Relaxed surfaces of GaSbO4 (P21/c)

Miller indices refer to the conventional cell with roughly a = 6.1 Å, b = 4.6 Å, c = 5.5 Å, beta = 123.5°. A slab's termination, or an adsorbate's site, needn't be the most stable one. Unless it was free, the lattice is the bulk crystal's, which may come from another functional.

A (011) slab (8 Ga, 32 O and 8 Sb atoms), relaxed in r2SCAN+rVV10:
48
Lattice="6.0566 0 0 -2.9904 6.5222 0 0 0 26.6184" pbc="T T F"
O 3.061 0.01 7.023
O 0.016 0.021 7.094
Ga -1.425 6.521 8.137
Sb 4.539 0.006 8.215
O 4.571 2.04 8.344
O 1.555 2.058 8.289
O -1.463 4.462 8.256
O 1.592 4.486 8.289
Sb 0.05 3.271 8.533
Ga 3.077 3.259 8.642
O -2.969 6.505 9.615
O 0.088 6.5 9.6
O 0.061 3.288 10.458
O 3.073 3.278 10.512
Ga 3.072 0.009 11.535
Sb 0.039 0.004 11.561
O 1.565 1.297 11.642
O 4.597 1.271 11.645
O 1.58 5.241 11.691
O -1.445 5.268 11.669
Ga -1.451 3.262 11.794
Sb 1.572 3.271 11.796
O 0.061 3.253 13.003
O 3.099 3.251 13.035
O 0.043 0.027 13.583
O 3.081 0.026 13.615
Sb 1.57 0.007 14.823
Ga 4.593 0.016 14.825
O 1.597 4.532 14.949
O -1.429 4.559 14.928
O 1.577 1.981 14.976
O 4.601 2.007 14.973
Ga 0.07 3.269 15.083
Sb 3.103 3.274 15.058
O 0.069 0 16.106
O 0.09 6.512 16.16
O 0.063 3.3 17.018
O 3.121 3.295 17.004
Ga 0.065 0.019 17.976
Sb 3.092 0.007 18.085
O 1.587 1.22 18.329
O 4.628 1.238 18.275
O -1.44 5.314 18.33
Sb -1.397 3.272 18.403
O 1.615 5.339 18.362
Ga 1.577 3.28 18.482
O 3.126 3.257 19.524
O 0.081 3.268 19.596

A (010) slab (6 Ga, 24 O and 6 Sb atoms), relaxed in r2SCAN+rVV10:
36
Lattice="5.4985 0 0 -2.2046 5.0826 0 0 0 27.6337" pbc="T T F"
O 1.428 0.844 7.031
O 3.009 3.442 7.045
Sb 1.682 2.465 8.015
Ga -2.057 4.994 8.068
O -0.008 1.835 8.855
O 1.655 4.345 8.874
O 2.797 1.782 9.48
O -1.03 4.318 9.523
Ga -1.08 2.529 10.361
Sb 0.588 5.066 10.351
O 4.355 0.764 11.229
O 0.508 3.294 11.254
O 1.622 0.75 11.767
O 3.241 3.303 11.785
Sb 1.679 2.525 12.663
Ga -2.167 5.066 12.663
O 0.118 1.746 13.545
O 1.748 4.301 13.561
O 2.85 1.759 14.072
O -0.984 4.287 14.089
Ga -1.064 2.524 14.971
Sb 0.576 5.067 14.97
O 4.344 0.762 15.849
O 0.52 3.292 15.867
O 1.61 0.753 16.38
O 3.253 3.306 16.404
Sb 1.691 2.525 17.283
Ga -2.182 5.07 17.272
O 0.072 1.777 18.111
O 1.695 4.323 18.154
O 2.757 1.804 18.76
O -1.11 4.376 18.779
Ga -0.955 2.453 19.566
Sb 0.58 5.007 19.619
O 4.111 0.901 20.589
O 0.326 3.385 20.603

A (001) slab (6 Ga, 24 O and 6 Sb atoms), relaxed in r2SCAN+rVV10:
36
Lattice="4.6095 0 0 0 6.0566 0 0 0 27.5991" pbc="T T F"
O 0.664 1.541 7.033
O 0.754 4.581 7.017
Sb 0.065 0.006 8.01
Ga 0.184 3.09 8.029
O 3.605 1.558 8.833
O 3.601 4.601 8.824
O 1.352 0.057 9.49
O 1.396 3.072 9.503
Sb 2.347 1.566 10.336
Ga 2.336 4.608 10.335
O 3.245 0.065 11.206
O 3.27 3.098 11.206
O 0.969 1.582 11.77
O 0.941 4.607 11.78
Ga 0.039 0.076 12.647
Sb 0.036 3.105 12.643
O 3.741 1.604 13.51
O 3.72 4.627 13.526
O 1.437 0.081 14.089
O 1.415 3.114 14.073
Ga 2.344 1.608 14.952
Sb 2.341 4.636 14.956
O 3.273 0.103 15.829
O 3.245 3.134 15.819
O 0.941 1.619 16.393
O 0.966 4.643 16.393
Sb 0.042 0.119 17.263
Ga 0.031 3.133 17.264
O 3.657 1.628 18.109
O 3.701 4.669 18.096
O 1.3 0.126 18.767
O 1.297 3.141 18.775
Sb 2.37 1.678 19.589
Ga 2.489 4.651 19.57
O 2.969 0.144 20.566
O 3.058 3.161 20.582

A (011) slab (12 Ga, 48 O and 12 Sb atoms), relaxed in r2SCAN+rVV10 with the first 24 atoms held:
72
Lattice="6.0566 0 0 -2.9904 6.5222 0 0 0 33.1405" pbc="T T F"
O 0.047 0.026 13.662
O 3.072 0.022 13.687
Sb 1.571 0.01 14.94
Ga 4.599 0.01 14.94
Ga 0.076 3.271 14.94
Sb 3.104 3.271 14.94
O -1.428 4.549 14.923
O 1.603 4.524 14.927
O 1.58 1.994 14.957
O 4.606 2.019 14.953
O -2.921 6.521 16.192
O 0.105 6.517 16.217
O 0.082 3.287 16.948
O 3.113 3.29 16.923
Ga 0.076 0.014 18.201
Sb 3.104 0.014 18.201
O 1.603 1.266 18.188
O 4.628 1.291 18.184
Sb -1.419 3.275 18.201
Ga 1.609 3.275 18.201
O -1.411 5.258 18.218
O 1.615 5.283 18.214
O 0.105 3.259 19.478
O 3.136 3.263 19.453
O 0.013 0.019 7.145
O 3.064 0.011 7.071
O -1.465 4.462 8.235
Ga -1.425 6.52 8.182
Sb 4.538 0.005 8.272
O 4.567 2.042 8.339
O 1.553 2.059 8.271
O 1.588 4.486 8.287
Sb 0.047 3.27 8.498
Ga 3.075 3.261 8.605
O -2.972 6.509 9.672
O 0.086 6.499 9.652
O 0.054 3.288 10.426
O 3.073 3.279 10.473
Sb 0.038 0.006 11.635
Ga 3.068 0.007 11.615
O 1.563 1.301 11.662
O 4.594 1.274 11.68
Ga -1.452 3.264 11.741
Sb 1.568 3.271 11.74
O 1.578 5.237 11.716
O -1.449 5.263 11.696
O 3.1 3.25 12.969
O 0.061 3.255 12.956
O 0.09 0.03 20.185
O 3.109 0.035 20.172
Ga 1.603 0.021 21.399
Sb 4.64 0.014 21.401
O -1.39 4.544 21.444
O 1.639 4.57 21.424
O 1.614 2.011 21.461
O 4.645 1.984 21.478
Sb 0.114 3.279 21.506
Ga 3.14 3.277 21.526
O 3.136 0.006 22.668
O -2.893 6.519 22.715
O 0.133 3.298 23.469
O 3.132 3.308 23.489
Ga 3.134 0.024 24.535
Sb 0.105 0.015 24.643
O 1.641 1.243 24.802
O 4.655 1.226 24.87
Sb 1.671 3.279 24.869
O -1.374 5.345 24.906
O 1.63 5.321 24.854
Ga -1.413 3.287 24.959
O 0.139 3.266 25.995
O 3.144 3.274 26.069
